Relaxed crystal structures

La2Hg17 (R-3m), relaxed in r2SCAN:
{"group": "R-3m", "cell": {"a": 9.443, "c": 19.282}, "sites": [["La", "6c", 0, 0, 0.2869], ["Hg", "6c", 0, 0, 0.1004], ["Hg", "9d", 0.5, 0, 0.5], ["Hg", "18f", 0.2998, 0, 0], ["Hg", "18h", 0.1309, 0.8691, 0.4485]]}

Ba2Hg17 (R-3m), no spin, relaxed in r2SCAN:
{"group": "R-3m", "cell": {"a": 10, "c": 18.45}, "sites": [["Ba", "6c", 0, 0, 0.2945], ["Hg", "6c", 0, 0, 0.0994], ["Hg", "9d", 0.5, 0, 0.5], ["Hg", "18f", 0.2914, 0, 0], ["Hg", "18h", 0.1353, 0.8647, 0.4517]]}

Th2Cd17 (R-3m), relaxed in r2SCAN:
{"group": "R-3m", "cell": {"a": 9.993, "c": 14.719}, "sites": [["Th", "6c", 0, 0, 0.3348], ["Cd", "6c", 0, 0, 0.1019], ["Cd", "9d", 0.5, 0, 0.5], ["Cd", "18f", 0.2989, 0, 0], ["Cd", "18h", 0.1598, 0.8402, 0.4809]]}

Y2Cd17 (R-3m), no spin, relaxed in r2SCAN:
{"group": "R-3m", "cell": {"a": 9.935, "c": 14.776}, "sites": [["Y", "6c", 0, 0, 0.3293], ["Cd", "6c", 0, 0, 0.1014], ["Cd", "9d", 0.5, 0, 0.5], ["Cd", "18f", 0.3019, 0, 0], ["Cd", "18h", 0.1598, 0.8402, 0.4811]]}

Y2Cd14Zn3 (R-3m), no spin, relaxed in r2SCAN:
{"group": "R-3m", "cell": {"a": 9.736, "c": 14.463}, "sites": [["Y", "6c", 0, 0, 0.33], ["Cd", "6c", 0, 0, 0.1034], ["Zn", "9d", 0.5, 0, 0.5], ["Cd", "18f", 0.3, 0, 0], ["Cd", "18h", 0.1649, 0.8351, 0.4831]]}

La2Cd14Zn3 (R-3m), relaxed in r2SCAN:
{"group": "R-3m", "cell": {"a": 9.877, "c": 14.515}, "sites": [["La", "6c", 0, 0, 0.3343], ["Cd", "6c", 0, 0, 0.1028], ["Zn", "9d", 0.5, 0, 0.5], ["Cd", "18f", 0.2956, 0, 0], ["Cd", "18h", 0.1656, 0.8344, 0.4838]]}

La2Hg6Cd8Zn3 (R-3m), relaxed in r2SCAN:
{"group": "R-3m", "cell": {"a": 9.918, "c": 14.586}, "sites": [["La", "6c", 0, 0, 0.3363], ["Cd", "6c", 0, 0, 0.104], ["Zn", "9d", 0.5, 0, 0.5], ["Cd", "18f", 0.2884, 0, 0], ["Hg", "18h", 0.166, 0.834, 0.4744]]}

La2Hg6Cd8Zn3 (R-3m), no spin, relaxed in r2SCAN:
{"group": "R-3m", "cell": {"a": 9.906, "c": 14.666}, "sites": [["La", "6c", 0, 0, 0.3341], ["Cd", "6c", 0, 0, 0.1032], ["Zn", "9d", 0.5, 0, 0.5], ["Hg", "18f", 0.3034, 0, 0], ["Cd", "18h", 0.1659, 0.8341, 0.486]]}

La2Hg2Cd12Zn3 (R-3m), relaxed in r2SCAN:
{"group": "R-3m", "cell": {"a": 9.912, "c": 14.478}, "sites": [["La", "6c", 0, 0, 0.3328], ["Hg", "6c", 0, 0, 0.1071], ["Zn", "9d", 0.5, 0, 0.5], ["Cd", "18f", 0.2963, 0, 0], ["Cd", "18h", 0.1642, 0.8358, 0.4842]]}

La2Cu3Hg6Cd8 (R-3m), relaxed in r2SCAN:
{"group": "R-3m", "cell": {"a": 9.794, "c": 14.533}, "sites": [["La", "6c", 0, 0, 0.3385], ["Cd", "6c", 0, 0, 0.1053], ["Cu", "9d", 0.5, 0, 0.5], ["Cd", "18f", 0.2898, 0, 0], ["Hg", "18h", 0.1705, 0.8295, 0.4764]]}

La2Hg2Cd12Zn3 (C2/m), relaxed in r2SCAN:
{"group": "C2/m", "cell": {"a": 11.227, "b": 9.956, "c": 7.467, "beta": 100.43}, "sites": [["La", "4i", 0.3371, 0, 0.6695], ["Cd", "4i", 0.1037, 0, 0.8967], ["Zn", "2c", 0, 0, 0.5], ["Zn", "4e", 0.25, 0.25, 0], ["Hg", "4g", 0, 0.3062, 0], ["Cd", "8j", 0.1443, 0.1474, 0.2923], ["Cd", "4i", 0.6536, 0, 0.8376], ["Cd", "8j", 0.3981, 0.2499, 0.353]]}
